Relaxed structures from a DFT study of these cases:
- an O vacancy with added Cl near the interface of amorphous Al2O3 on amorphous InGaZnO4
- an O vacancy near the interface of amorphous Al2O3 on amorphous InGaZnO4

They can include metastable forms and reference structures, such as a clean host or a free molecule. Learned potentials proposed many of the starting structures, and made any amorphous part.

A periodic cell (Al52ClGa20In20O157Zn20, charge +1), relaxed in r2SCAN:
270
Lattice="11 0 0 0 11 0 0 0 25.6374" pbc="T T T"
O 7.498 9.508 0.204
O 0.269 9.879 0.182
Ga 8.272 3.71 0.302
In 2.477 3.871 0.47
Zn 7.027 0.337 0.749
Zn 3.538 0.577 0.718
O 5.654 7.196 0.679
In 9.358 9.056 0.938
Ga 5.727 5.297 0.976
O 8.913 5.275 1.134
In 3.531 7.486 1.08
O 1.36 7.695 1.141
O 5.85 3.255 1.16
In 10.907 6.113 1.215
O 3.826 5.293 1.346
O 9.009 2.589 1.63
Zn 10.926 2.846 1.598
O 0.375 0.926 1.667
O 3.007 2.188 1.712
O 3.314 9.891 1.722
Zn 1.421 9.62 1.795
O 0.878 4.407 2.157
O 8.734 10.569 2.336
O 6.07 0.579 2.494
O 9.491 7.578 2.484
Ga 5.908 2.401 2.739
O 6.237 5.489 2.829
Ga 10.309 0.237 2.96
Zn 8.363 5.814 2.957
O 4.053 7.573 3.114
Zn 4.247 4.785 3.227
Ga 2.83 2.053 3.523
Zn 8.936 2.846 3.532
O 0.336 9.69 3.469
O 0.767 6.641 3.658
In 4.063 9.765 3.659
O 4.516 2.906 3.89
Ga 0.825 4.778 4.043
Ga 10.539 7.99 3.954
In 7.288 10.685 3.986
O 7.096 2.904 4.068
O 9.719 4.566 4.106
In 5.881 7.103 4.21
Zn 2.55 7.078 4.253
O 5.912 9.193 4.321
O 2.905 0.437 4.444
O 10.004 1.345 4.37
O 1.469 2.945 4.365
O 2.901 5.189 4.518
O 7.835 6.603 4.895
O 2.759 8.787 5.144
Zn 1.43 10.204 5.055
O 8.661 9.828 5.281
Ga 5.989 2.589 5.608
O 6.692 0.852 5.725
Zn 0.168 2.727 5.799
O 10.478 7.969 5.766
In 8.621 4.745 5.897
O 4.911 6.732 6.039
O 0.73 4.822 6.061
In 9.511 0.446 6.256
In 2.783 4.061 6.298
O 4.32 2.428 6.496
In 8.481 8.034 6.462
O 9.381 2.695 6.592
O 0.506 10.686 6.645
Zn 3.021 0.942 6.746
O 6.8 3.992 6.664
Zn 0.246 6.511 6.809
In 3.782 8.22 6.916
O 1.614 2.389 7.118
O 4.195 10.368 7.134
Zn 5.572 5.437 7.344
O 9.229 6.144 7.378
In 6.379 10.811 7.527
O 1.633 7.713 7.612
O 6.986 8.775 7.679
Ga 0.714 9.355 7.908
O 8.461 0.407 8.039
O 3.937 4.487 7.982
In 8.137 2.537 8.404
O 6.112 1.811 8.528
Ga 4.442 2.711 8.533
O 10.075 9.05 8.723
In 0.545 2.955 8.863
O 3.375 1.147 9.018
O 4.134 8.395 8.98
O 5.73 6.272 9.075
Ga 3.895 10.277 9.064
O 9.703 3.764 9.196
Zn 8.849 5.513 9.191
O 1.946 9.785 9.275
O 0.068 1.06 9.524
Zn 2.221 7.677 9.591
In 6.295 8.196 9.616
O 5.742 10.371 9.667
In 9.455 10.881 9.897
O 1.818 3.958 10.051
Cl 7.126 4.152 10.075
Zn 1.756 0.465 10.187
O 8.323 7.099 10.242
O 4.493 3.435 10.331
Ga 4.681 5.319 10.269
Ga 9.988 7.947 10.262
O 0.458 6.898 10.37
Zn 6.218 1.189 10.464
O 8.186 1.421 10.512
O 3.194 6.461 10.741
Ga 2.94 3.031 11.261
O 9.815 9.425 11.38
In 1.258 5.36 11.611
O 2.221 1.425 11.736
In 9.115 2.753 11.815
O 3.359 9.393 11.825
O 5.467 5.972 11.929
Ga 4.237 7.551 11.941
O 5.891 8.544 11.915
Zn 7.566 6.262 12.002
O 5.31 1.236 12.147
O 10.949 3.633 12.113
Zn 4.972 10.365 12.393
O 2.878 4.283 12.572
O 8.397 4.642 12.553
O 10.155 1.089 12.851
Ga 0.979 1.301 13.094
O 8.305 7.788 13.215
Ga 9.813 8.969 13.176
Ga 2.29 9.116 13.335
Zn 4.412 4.975 13.421
O 0.563 8.258 13.438
O 3.306 7.353 13.49
Ga 5.965 2.07 13.624
O 0.554 5.581 13.646
O 7.832 2.206 13.722
Ga 6.691 8.47 13.744
O 5.941 3.879 13.922
Al 10.966 3.967 13.873
O 1.551 10.768 13.922
O 6.235 10.221 14.04
Al 7.806 4.096 14.106
O 1.006 2.628 14.347
Al 0.646 6.956 14.665
O 9.517 9.929 14.685
In 9.332 1.056 14.844
O 9.492 3.798 14.888
O 7.495 5.599 15.075
O 3.145 9.243 15.091
O 5.763 7.638 15.213
O 5.332 1.491 15.311
O 4.173 5.714 15.345
Al 3.68 7.522 15.315
Al 6.174 10.958 15.644
O 2.008 6.765 15.717
O 10.237 7.232 15.665
Al 1.989 10.453 15.659
O 3.091 3.422 15.839
Al 5.86 5.724 15.853
Al 1.421 2.548 16.11
Al 2.509 5.068 16.119
Al 8.666 6.501 16.096
O 7.807 0.331 16.215
Al 9.873 8.972 16.171
O 2.279 1.024 16.297
Al 4.615 2.769 16.397
O 0.722 4.274 16.4
O 8.212 8.248 16.396
O 0.531 9.664 16.377
O 10.569 1.866 16.475
Al 9.871 3.574 16.704
O 5.777 4.102 16.746
O 5.547 9.781 16.788
Al 6.535 8.249 16.935
O 8.092 2.79 17.238
O 8.93 5.131 17.221
O 3.979 7.694 17.292
O 6.645 6.419 17.38
Al 7.296 4.293 17.629
O 2.764 10.19 17.7
Al 7.906 1.143 17.784
O 4.334 1.932 17.911
O 2.62 5.24 17.885
Al 4.223 9.333 17.859
Al 2.667 1.067 18.146
O 1.562 2.543 18.111
Al 1.029 9.591 18.084
Al 2.772 6.903 18.352
O 10.302 3.482 18.539
Al 1.144 4.328 18.489
O 10.175 9.081 18.48
O 1.395 7.959 18.577
O 6.499 0.533 18.666
Al 10.904 1.78 18.686
O 6.749 8.521 18.722
O 9.335 0.79 18.752
O 0.108 5.756 18.834
O 0.872 0.182 18.862
Al 7.201 6.797 19.148
Al 9.463 5.043 19.204
Al 10.699 7.429 19.247
O 7.448 4.738 19.332
O 8.939 6.836 19.335
Al 5.13 1.519 19.471
O 4.566 9.358 19.65
Al 9.486 10.272 19.638
Al 6.395 9.98 19.803
O 3.369 0.899 19.886
O 3.466 6.771 19.971
O 1.843 4.271 20.301
O 5.952 6.404 20.361
O 0.435 1.886 20.492
O 5.973 2.811 20.465
O 8.008 10.167 20.525
Al 0.97 0.177 20.74
Al 6.145 4.632 20.771
Al 4.848 7.777 20.759
O 5.585 0.359 20.898
O 9.767 4.709 20.934
O 2.09 9.762 20.863
Al 2.934 5.469 21.031
O 0.113 7.464 20.978
Al 3.774 10.491 20.957
O 10.454 10.314 21.075
Al 1.296 3.03 21.438
O 6.201 8.784 21.493
O 4.364 4.581 21.643
Al 6.577 1.671 21.823
Al 0.06 5.773 21.792
Al 1.673 8.156 21.753
O 3.612 8.242 22.026
O 8.245 2.346 22.239
O 1.828 6.275 22.155
Al 7.59 9.627 22.152
O 7.181 4.86 22.285
Al 8.862 4.191 22.371
O 2.671 2.454 22.489
O 0.992 0.414 22.571
O 0.44 3.985 22.626
O 3.88 10.949 22.775
Al 4.118 3.372 22.918
Al 10.605 10.198 22.866
O 6.998 0.115 23.044
O 9.054 9.066 23.009
O 5.583 2.39 23.148
O 9.777 5.92 23.081
Al 2.467 0.853 23.306
O 0.754 8.802 23.265
Al 4.125 7.905 23.644
Al 6.575 5.767 23.677
O 5.013 6.438 23.663
Al 9.263 7.437 23.747
Al 8.673 1.697 23.846
Al 5.35 10.837 23.78
O 9.975 0.519 24.184
O 9.299 3.53 24.204
O 7.563 7.168 24.209
Al 0.071 3.959 24.309
O 5.315 9.126 24.264
O 4.022 3.462 24.702
O 2.815 8.031 24.795
O 2.163 0.548 24.98
Al 5.679 2.618 25.033
Al 1.019 8.34 24.993
O 6.692 4.617 25.06
O 7.489 1.968 25.171
O 0.957 5.165 25.222
O 10.247 7.612 25.222
Al 6.512 8.225 25.197
O 5.196 0.801 25.29
O 0.582 2.584 25.315
Al 0.433 0.727 25.444

A periodic cell (Al52ClGa20In20O157Zn20, charge +1), relaxed in r2SCAN:
270
Lattice="11 0 0 0 11 0 0 0 25.6374" pbc="T T T"
O 7.582 9.473 0.215
O 0.277 9.915 0.242
Ga 8.301 3.731 0.286
In 2.58 3.946 0.474
Zn 6.944 0.24 0.664
Zn 3.556 0.526 0.654
O 5.723 7.184 0.662
O 8.99 5.313 1.041
In 9.414 9.073 1.046
Ga 5.696 5.297 1.07
In 10.96 6.14 1.135
In 3.588 7.509 1.061
O 1.396 7.713 1.127
O 5.867 3.224 1.175
O 3.844 5.386 1.297
O 3.122 2.199 1.619
O 9.074 2.659 1.61
Zn 10.975 2.894 1.623
O 3.328 9.803 1.572
O 0.408 0.974 1.736
Zn 1.456 9.626 1.843
O 0.931 4.466 2.152
O 5.804 0.251 2.335
Ga 5.781 2.086 2.549
O 9.627 7.519 2.537
O 8.779 10.586 2.458
O 6.418 5.567 2.869
Zn 8.46 5.775 2.877
Ga 10.351 0.308 3.063
O 4.321 7.705 3.074
Ga 2.865 2.023 3.405
In 4.26 9.889 3.45
Zn 8.814 2.872 3.502
O 0.363 9.72 3.482
O 1.054 6.716 3.709
O 7.15 2.025 3.8
O 4.62 2.675 3.895
Ga 1.343 4.87 3.926
Zn 5.058 4.67 4.011
Ga 10.719 7.966 3.976
In 7.382 10.869 4.13
O 2.904 0.371 4.151
O 9.341 4.552 4.225
Zn 2.893 7.097 4.236
O 1.65 2.995 4.331
In 6.046 7.341 4.271
O 10.09 1.457 4.483
O 3.234 5.166 4.5
O 5.967 9.404 4.525
O 2.882 8.854 5.033
Zn 1.552 10.238 4.999
O 7.894 6.94 5.081
Ga 5.811 2.38 5.474
O 6.322 4.168 5.514
O 8.76 10.003 5.487
Zn 0.061 2.944 5.6
O 0.836 4.851 5.837
O 10.634 8.071 5.784
In 8.254 5.034 5.919
O 6.723 0.885 5.977
O 4.945 6.876 6.074
In 2.776 3.937 6.236
In 9.743 0.504 6.472
O 4.216 2.305 6.548
Zn 0.331 6.481 6.682
In 8.684 8.213 6.67
O 0.771 10.687 6.714
In 3.853 8.459 6.799
Zn 2.758 0.931 7.038
O 9.674 2.587 7.031
O 1.47 2.419 7.06
O 4.148 10.501 7.244
O 9.463 6.147 7.364
Zn 5.115 5.802 7.632
O 1.737 7.654 7.586
In 6.396 10.782 7.668
O 6.992 8.749 7.803
Ga 0.76 9.245 7.883
O 3.797 4.455 7.951
O 8.483 0.298 8.207
Cl 7.164 4.636 8.24
Ga 4.457 2.733 8.467
O 6.113 1.832 8.605
In 8.17 2.39 8.591
O 10.071 8.945 8.605
In 0.344 2.873 8.761
O 4.202 8.422 8.893
O 3.303 1.192 9.133
Zn 9.351 5.513 9.242
Ga 3.877 10.295 9.157
O 1.947 9.695 9.313
Zn 2.457 7.606 9.419
O 10.995 0.968 9.513
O 5.432 6.222 9.494
O 9.567 3.63 9.657
In 6.256 8.143 9.7
O 5.677 10.399 9.8
O 1.705 3.788 9.995
In 9.364 10.918 10.105
Zn 1.647 0.354 10.215
O 10.944 6.451 10.213
O 8.166 7.083 10.205
Ga 9.851 7.905 10.163
O 4.592 3.353 10.288
Zn 6.06 1.288 10.538
O 8.044 1.482 10.632
Ga 4.462 5.196 10.69
O 2.968 6.532 10.859
Ga 2.938 2.848 11.071
O 9.81 9.336 11.338
In 1.181 5.254 11.536
O 2.181 1.333 11.729
In 9.172 2.829 11.795
Zn 7.459 6.271 11.937
O 3.353 9.405 11.851
Ga 4.163 7.563 12.034
O 5.851 8.509 11.973
O 5.205 1.24 12.237
O 3.095 4.294 12.22
O 5.346 5.979 12.175
O 10.934 3.693 12.288
O 8.079 4.538 12.37
Zn 4.985 10.349 12.409
O 10.121 1.04 12.74
Ga 0.933 1.254 13.071
Ga 9.79 8.881 13.145
O 8.272 7.743 13.198
O 0.552 8.243 13.365
Ga 2.274 9.148 13.358
Zn 4.308 4.861 13.574
O 0.814 5.56 13.638
O 3.218 7.399 13.568
Ga 5.949 2.023 13.691
O 7.813 2.192 13.75
Ga 6.669 8.441 13.77
O 5.876 3.818 14.022
O 1.485 10.745 13.961
Al 0.092 4.016 14.075
Al 7.74 4.088 14.052
O 6.256 10.207 14.065
O 1.063 2.552 14.306
Al 0.716 6.966 14.609
O 9.5 9.912 14.61
In 9.303 1.032 14.787
O 9.446 3.882 14.818
O 7.449 5.6 15.033
O 3.151 9.285 15.127
O 5.745 7.633 15.243
O 5.325 1.458 15.38
O 4.126 5.729 15.372
Al 3.649 7.552 15.369
O 10.229 7.221 15.521
Al 1.966 10.453 15.698
Al 6.18 10.934 15.678
O 3.089 3.437 15.816
O 1.976 6.816 15.793
Al 5.832 5.735 15.864
Al 8.679 6.476 16.005
Al 1.417 2.539 16.074
O 0.672 4.282 16.073
Al 2.444 5.078 16.105
Al 9.867 8.951 16.073
O 7.827 0.308 16.22
O 2.264 1.027 16.317
O 10.534 1.893 16.397
Al 4.607 2.78 16.414
O 8.231 8.217 16.375
O 0.487 9.656 16.392
Al 9.817 3.585 16.649
O 5.751 4.123 16.777
O 5.549 9.757 16.811
Al 6.555 8.238 16.951
O 8.079 2.815 17.212
O 8.929 5.158 17.183
O 3.962 7.681 17.307
O 6.635 6.412 17.393
Al 7.289 4.329 17.623
O 2.735 10.18 17.7
Al 7.903 1.163 17.77
O 4.298 1.96 17.932
O 2.528 5.22 17.872
Al 4.2 9.326 17.858
O 1.532 2.597 18.059
Al 0.993 9.591 18.11
Al 2.64 1.077 18.154
Al 2.739 6.888 18.349
O 10.312 3.517 18.485
O 6.49 0.553 18.645
O 1.382 7.959 18.593
O 10.192 9.1 18.568
O 9.334 0.825 18.744
Al 10.892 1.808 18.677
Al 1.158 4.319 18.65
O 6.779 8.526 18.726
O 0.876 0.224 18.837
O 0.117 5.756 18.885
Al 9.459 5.053 19.22
Al 7.216 6.803 19.156
O 7.482 4.741 19.332
Al 10.697 7.444 19.292
O 8.95 6.838 19.35
Al 5.123 1.53 19.472
O 4.564 9.357 19.636
Al 9.48 10.314 19.657
Al 6.391 9.987 19.798
O 3.343 0.902 19.891
O 3.475 6.749 19.954
O 1.885 4.255 20.349
O 5.965 6.4 20.356
O 0.45 1.932 20.459
O 5.995 2.814 20.452
O 7.998 10.209 20.522
Al 0.98 0.21 20.725
Al 4.857 7.774 20.747
Al 6.165 4.633 20.784
O 2.072 9.768 20.848
O 5.573 0.365 20.882
O 9.788 4.705 20.944
O 0.112 7.479 21.018
Al 3.764 10.481 20.95
Al 2.963 5.484 21.065
O 10.451 10.379 21.084
Al 1.314 3.01 21.483
O 6.212 8.791 21.465
O 4.391 4.581 21.637
Al 6.606 1.667 21.81
Al 0.072 5.782 21.823
Al 1.674 8.18 21.774
O 3.624 8.26 22.008
Al 7.604 9.624 22.142
O 8.273 2.339 22.235
O 1.842 6.29 22.163
O 7.198 4.856 22.298
Al 8.879 4.189 22.384
O 1.006 0.481 22.536
O 2.707 2.459 22.497
O 0.457 3.987 22.64
O 3.876 10.938 22.762
Al 4.157 3.373 22.911
Al 10.615 10.245 22.871
O 7.006 0.112 23.017
O 9.071 9.077 22.991
O 5.623 2.4 23.124
O 9.798 5.933 23.098
Al 2.478 0.86 23.306
O 0.779 8.869 23.276
O 5.037 6.448 23.612
Al 4.154 7.917 23.632
Al 6.588 5.758 23.704
Al 5.362 10.834 23.738
Al 9.287 7.459 23.757
Al 8.7 1.705 23.853
O 10.003 0.528 24.186
O 9.319 3.529 24.192
O 7.59 7.161 24.191
Al 0.101 3.939 24.327
O 5.368 9.129 24.254
O 4.071 3.478 24.679
O 2.837 8.054 24.763
O 2.147 0.535 24.964
Al 5.723 2.652 25.014
Al 1.054 8.403 25.008
O 6.694 4.599 25.088
O 5.208 0.814 25.228
O 7.511 1.95 25.175
O 1.01 5.153 25.198
O 10.277 7.665 25.225
Al 6.566 8.215 25.194
O 0.59 2.581 25.342
Al 0.442 0.746 25.497

A periodic cell (Al52ClGa20In20O157Zn20, charge +1), relaxed in r2SCAN:
270
Lattice="11 0 0 0 11 0 0 0 25.6374" pbc="T T T"
O 7.587 9.477 0.233
O 0.277 9.918 0.246
Ga 8.297 3.72 0.289
In 2.582 3.95 0.483
Zn 6.923 0.24 0.66
Zn 3.555 0.537 0.653
O 5.731 7.184 0.662
O 8.998 5.303 1.027
Ga 5.702 5.298 1.071
In 10.968 6.138 1.12
In 3.594 7.515 1.065
O 1.402 7.716 1.121
In 9.421 9.079 1.067
O 5.88 3.229 1.18
O 3.85 5.391 1.304
O 3.128 2.204 1.623
O 9.066 2.652 1.621
Zn 10.97 2.89 1.63
O 3.346 9.813 1.573
O 0.407 0.972 1.748
Zn 1.475 9.633 1.834
O 0.932 4.465 2.151
O 5.819 0.275 2.334
O 9.66 7.5 2.53
O 8.811 10.561 2.523
Ga 5.808 2.099 2.565
O 6.436 5.565 2.869
Zn 8.483 5.751 2.865
Ga 10.386 0.299 3.104
O 4.355 7.721 3.065
Ga 2.893 2.024 3.413
In 4.3 9.903 3.446
Zn 8.851 2.839 3.523
O 0.404 9.708 3.483
O 1.117 6.711 3.706
O 7.156 2.047 3.842
O 4.644 2.691 3.907
Ga 1.366 4.863 3.926
Zn 5.075 4.688 4.021
Ga 10.768 7.944 3.957
O 2.94 0.375 4.167
O 9.343 4.542 4.219
In 6.109 7.373 4.224
In 7.447 10.902 4.206
O 1.662 2.985 4.323
Zn 2.955 7.094 4.266
O 10.096 1.437 4.526
O 3.25 5.154 4.516
O 6.021 9.432 4.509
Zn 1.595 10.206 4.995
O 7.933 6.954 5.082
O 2.952 8.856 5.051
Ga 5.832 2.397 5.502
Zn 0.087 2.899 5.607
O 6.302 4.212 5.579
O 8.794 10.037 5.59
O 0.843 4.828 5.83
O 10.675 8.059 5.756
In 8.282 5.047 5.914
O 6.794 0.943 6.049
O 4.98 6.871 5.989
In 2.785 3.927 6.248
In 9.807 0.471 6.633
O 4.229 2.302 6.551
Zn 0.37 6.476 6.664
In 8.738 8.209 6.693
O 0.848 10.673 6.719
In 3.957 8.45 6.807
Zn 2.792 0.898 7.004
O 1.502 2.409 7.068
O 9.721 2.561 7.081
O 4.223 10.492 7.245
O 9.501 6.123 7.348
Zn 5.226 5.68 7.441
O 1.803 7.619 7.556
In 6.468 10.796 7.719
O 6.987 8.747 7.761
Ga 0.815 9.202 7.857
O 3.839 4.451 7.962
Cl 7.234 4.607 8.266
O 8.527 0.279 8.388
Ga 4.432 2.707 8.493
O 10.118 8.83 8.483
O 6.099 1.849 8.647
In 8.186 2.372 8.616
In 0.37 2.887 8.764
O 4.221 8.425 8.914
O 3.316 1.167 9.098
Zn 9.413 5.529 9.23
Ga 3.905 10.285 9.15
O 5.495 6.251 9.306
O 1.964 9.673 9.305
O 0.013 0.953 9.445
Zn 2.48 7.58 9.398
O 9.599 3.647 9.676
In 6.29 8.157 9.664
O 5.693 10.395 9.837
O 1.7 3.835 10.008
Zn 1.682 0.377 10.142
Ga 9.855 7.952 10.107
O 10.943 6.48 10.238
O 8.177 7.114 10.188
O 4.527 3.395 10.331
In 9.435 0.142 10.458
Ga 4.53 5.255 10.469
Zn 6.024 1.306 10.557
O 7.972 1.625 10.691
O 3.008 6.462 10.811
Ga 2.89 2.931 11.162
O 9.82 9.329 11.331
In 1.151 5.273 11.572
O 2.175 1.34 11.685
In 9.148 2.963 11.78
O 3.367 9.366 11.827
Zn 7.475 6.34 11.923
Ga 4.175 7.526 12.007
O 5.866 8.466 11.99
O 5.334 5.928 12.05
O 5.183 1.227 12.255
O 10.967 3.625 12.313
O 8.097 4.629 12.418
Zn 4.992 10.325 12.383
O 10.093 0.975 12.523
O 2.881 4.22 12.451
Ga 0.896 1.239 12.986
Ga 9.796 8.886 13.144
O 8.277 7.765 13.221
Ga 2.272 9.123 13.324
O 0.546 8.245 13.387
Zn 4.317 4.857 13.493
O 3.22 7.367 13.535
O 0.627 5.593 13.628
Ga 5.953 2.021 13.686
O 7.826 2.197 13.731
Ga 6.668 8.448 13.789
O 1.477 10.739 13.893
O 5.881 3.823 14.001
Al 0.066 3.996 14.105
Al 7.728 4.107 14.069
O 6.252 10.212 14.065
O 0.877 2.422 14.342
Al 0.66 6.971 14.635
O 9.509 9.956 14.598
In 9.303 1.066 14.79
O 9.412 3.84 14.844
O 7.438 5.612 15.046
O 3.114 9.263 15.1
O 5.719 7.628 15.239
O 4.116 5.708 15.345
Al 3.63 7.532 15.341
O 5.329 1.465 15.376
O 10.202 7.253 15.577
Al 1.933 10.454 15.635
Al 6.175 10.937 15.679
O 3.06 3.404 15.787
O 1.964 6.787 15.76
Al 5.81 5.732 15.855
O 0.666 4.262 16.019
Al 8.645 6.503 16.037
Al 1.391 2.513 16.075
Al 2.444 5.055 16.078
Al 9.835 8.989 16.09
O 7.822 0.32 16.219
O 2.245 1.005 16.303
Al 4.587 2.774 16.404
O 8.186 8.256 16.353
O 0.475 9.675 16.37
O 10.498 1.879 16.469
Al 9.778 3.576 16.67
O 5.728 4.124 16.772
O 5.525 9.76 16.802
Al 6.519 8.239 16.948
O 8.051 2.822 17.233
O 8.914 5.161 17.188
O 3.946 7.674 17.292
O 6.633 6.411 17.385
Al 7.262 4.34 17.628
O 2.729 10.178 17.709
Al 7.886 1.164 17.776
O 2.51 5.209 17.848
O 4.282 1.955 17.922
Al 4.184 9.319 17.856
O 1.523 2.594 18.042
Al 2.627 1.063 18.144
Al 0.991 9.596 18.084
Al 2.721 6.877 18.334
O 10.306 3.525 18.487
O 10.175 9.105 18.532
O 6.471 0.548 18.64
Al 10.871 1.801 18.648
O 1.367 7.958 18.564
Al 1.151 4.311 18.655
O 6.753 8.521 18.721
O 0.859 0.221 18.824
O 9.31 0.826 18.756
O 0.115 5.756 18.883
Al 9.451 5.06 19.215
Al 7.204 6.805 19.159
O 7.466 4.754 19.335
O 8.941 6.848 19.333
Al 10.692 7.449 19.274
Al 5.107 1.531 19.467
O 4.55 9.355 19.636
Al 9.471 10.308 19.648
Al 6.376 9.986 19.797
O 3.329 0.905 19.887
O 3.457 6.745 19.941
O 1.882 4.248 20.345
O 0.442 1.932 20.441
O 5.983 2.817 20.445
O 5.949 6.403 20.355
O 7.988 10.193 20.513
Al 0.97 0.212 20.712
Al 4.841 7.775 20.743
Al 6.152 4.636 20.789
O 2.063 9.769 20.843
O 5.561 0.368 20.878
O 9.773 4.716 20.94
Al 3.752 10.485 20.945
O 0.105 7.486 21.002
Al 2.952 5.483 21.061
O 10.443 10.374 21.074
Al 1.302 3.002 21.478
O 6.197 8.793 21.464
O 4.38 4.584 21.638
Al 6.597 1.671 21.806
Al 0.058 5.789 21.815
Al 1.664 8.181 21.769
O 3.612 8.25 22.007
Al 7.594 9.621 22.137
O 8.266 2.342 22.231
O 1.826 6.289 22.156
O 7.192 4.86 22.297
Al 8.874 4.191 22.384
O 0.997 0.486 22.525
O 2.697 2.462 22.5
O 0.439 3.98 22.632
O 3.866 10.936 22.759
Al 4.147 3.376 22.914
Al 10.608 10.247 22.864
O 6.997 0.113 23.008
O 9.064 9.08 22.987
O 5.615 2.405 23.12
O 9.793 5.94 23.096
Al 2.467 0.86 23.303
O 0.772 8.872 23.272
O 5.034 6.45 23.612
Al 4.155 7.92 23.631
Al 6.585 5.762 23.706
Al 5.355 10.836 23.732
Al 8.697 1.707 23.849
Al 9.286 7.465 23.76
O 9.999 0.528 24.182
O 9.315 3.529 24.189
O 7.589 7.166 24.192
Al 0.098 3.933 24.323
O 5.373 9.133 24.253
O 4.068 3.48 24.683
O 2.84 8.065 24.763
O 2.14 0.538 24.963
Al 5.722 2.657 25.013
Al 1.055 8.409 25.006
O 6.692 4.598 25.085
O 5.203 0.819 25.22
O 7.508 1.95 25.171
O 1.017 5.146 25.188
O 10.276 7.672 25.226
Al 6.572 8.223 25.199
O 0.576 2.579 25.348
Al 0.436 0.747 25.503
